Relaxed point defects in GdGaO3 (Pnma)

Each is one defect in a periodic cell, named by the atoms that it adds and removes. Nearby atoms may have rearranged, and its site needn't be the most stable one. Unless it was free, the lattice is the bulk crystal's, which may come from another functional.

One interstitial Cu atom (CuGa12Gd12O36, net moment 1 μB), relaxed in r2SCAN with the lattice free:
61
Lattice="-0.0019 -7.6782 -0.0315 -5.6678 -0.0233 -5.3163 5.7043 -15.3988 -10.7366" pbc="T T T"
Ga 0.031 -19.258 -16.034
O 0.345 -17.324 -15.413
Cu 1.829 -16.334 -13.971
Gd 0.423 -13.536 -13.463
Gd -0.548 -17.394 -13.252
O 2.69 -21.018 -12.701
O 1.113 -18.808 -12.341
O 0.874 -15.849 -12.27
O 4.009 -18.719 -11.779
O -1.83 -15.793 -11.754
O -1.766 -11.189 -11.757
O 4.119 -15.851 -11.673
O -0.216 -13.479 -11.231
Gd 2.382 -17.276 -10.887
Ga -0.09 -15.424 -10.702
Gd -2.48 -13.495 -10.692
Ga -0.005 -11.577 -10.715
Gd 3.235 -13.41 -10.421
O 0.093 -17.353 -10.178
O 1.683 -15.021 -9.684
O 1.673 -11.92 -9.64
O 4.558 -19.616 -9.109
O -1.131 -15.038 -9.104
O 4.508 -14.987 -9.079
O -1.121 -11.981 -9.123
O 2.918 -17.322 -8.634
O -2.633 -9.669 -8.47
Gd 0.339 -13.504 -8.163
Ga 2.796 -15.404 -8.075
Ga -2.737 -11.603 -8.08
Ga 2.748 -11.526 -8.023
Ga -2.81 -7.723 -8.019
Gd -0.325 -9.635 -7.93
O 2.626 -13.455 -7.599
O -2.921 -5.806 -7.486
O 1.127 -11.153 -6.956
O -4.522 -8.119 -7.014
O 1.116 -8.098 -6.988
O -4.525 -3.519 -6.938
O -1.653 -11.239 -6.447
O -1.678 -8.093 -6.392
O -0.098 -5.806 -5.907
Gd -3.163 -9.721 -5.657
Ga 0.031 -11.581 -5.365
Gd 2.466 -9.628 -5.395
Ga 0.068 -7.697 -5.374
Gd -2.418 -5.784 -5.264
O 0.213 -9.635 -4.856
O -4.147 -7.076 -4.468
O 1.762 -11.929 -4.319
O 1.785 -7.334 -4.327
O -3.977 -4.343 -4.274
O -0.925 -7.242 -3.73
O -1.043 -4.366 -3.747
O -2.473 -2.211 -3.461
Gd 0.51 -5.725 -2.754
Ga -2.825 -3.864 -2.671
Gd -0.346 -9.673 -2.634
Ga -2.316 -7.282 -2.457
O -0.32 -5.71 -0.631
Ga -0.001 -7.644 -0.056

One Ga vacancy (Ga15Gd16O48, net moment 1 μB), relaxed in r2SCAN:
79
Lattice="0 0 10.6446 -5.5389 7.6139 5.3223 0 -15.2277 -10.6446" pbc="T T T"
O -1.662 -11.064 -6.389
O -0.167 -13.349 -5.878
Gd -3.091 -9.477 -5.525
O -4.918 -8.42 -4.358
O -3.957 -7.42 -4.221
O -1.211 -7.253 -3.78
O -1.1 -11.85 -3.712
O -2.61 -9.544 -3.224
Gd -5.209 -5.728 -2.779
Ga -2.742 -3.818 -2.67
Gd -0.337 -9.597 -2.606
Ga -2.723 -7.685 -2.572
O -2.933 -5.763 -2.176
O -4.422 -8.024 -1.597
O -4.399 -3.467 -1.587
O -1.662 -11.032 -1.09
O -1.637 -8.085 -1.06
O -1.611 -3.371 -1.041
O -0.217 -5.786 -0.634
O -0.08 -13.235 -0.46
Gd -3.114 -9.579 -0.06
Gd -3.136 -1.876 -0.113
Ga -0.016 -11.417 -0.005
Ga -5.53 -7.618 0.019
Ga -0.004 -7.648 -0.011
Ga -5.531 -3.853 0.015
Gd -2.486 -5.718 0.069
O -5.41 -1.931 0.48
O -3.847 -7.268 0.974
O -3.879 -4.195 1.051
O -3.927 0.338 1.064
O -1.117 -7.198 1.543
O -1.031 -4.08 1.533
O -1.108 -11.834 1.623
O -1.236 0.43 1.765
O -2.548 -9.577 2.124
O -2.591 -1.91 2.118
Gd -5.229 1.845 2.449
Ga -2.744 -7.65 2.576
Ga -2.783 -3.785 2.618
Ga -2.756 3.752 2.637
Gd -0.312 -9.577 2.748
Gd -5.185 -5.805 2.73
Ga -2.841 -0.029 2.723
Gd -0.373 -1.882 2.847
O -2.84 -5.686 3.082
O -3.016 1.902 3.251
O -4.307 -7.975 3.585
O -4.393 -3.421 3.719
O -4.449 -0.448 3.717
O -4.46 4.331 3.808
O -1.64 -7.996 4.213
O -1.667 -3.471 4.257
O -1.672 -0.436 4.309
O -0.208 -5.716 4.848
Ga -5.52 3.598 5.22
Ga -0.036 -7.641 5.299
Gd -2.483 -5.701 5.314
Gd -3.11 -1.955 5.259
Gd -2.406 1.909 5.464
O -5.377 -1.932 5.849
O -3.924 3.493 6.339
O -3.861 -4.218 6.401
O -3.91 0.4 6.364
O -1.138 -4.225 6.914
O -1.103 0.376 6.927
O -2.665 -1.922 7.461
Ga -2.844 -0.011 7.965
Gd -5.249 1.925 7.954
Ga -2.787 3.813 7.979
Gd -0.367 -1.737 8.151
O -2.974 1.922 8.447
O -4.507 -0.36 9.011
O -4.453 4.184 9.057
O -1.801 -0.363 9.524
Gd -2.263 1.719 10.677
Ga -5.536 3.803 10.689
O -5.39 5.694 11.188
O -3.871 3.359 11.717
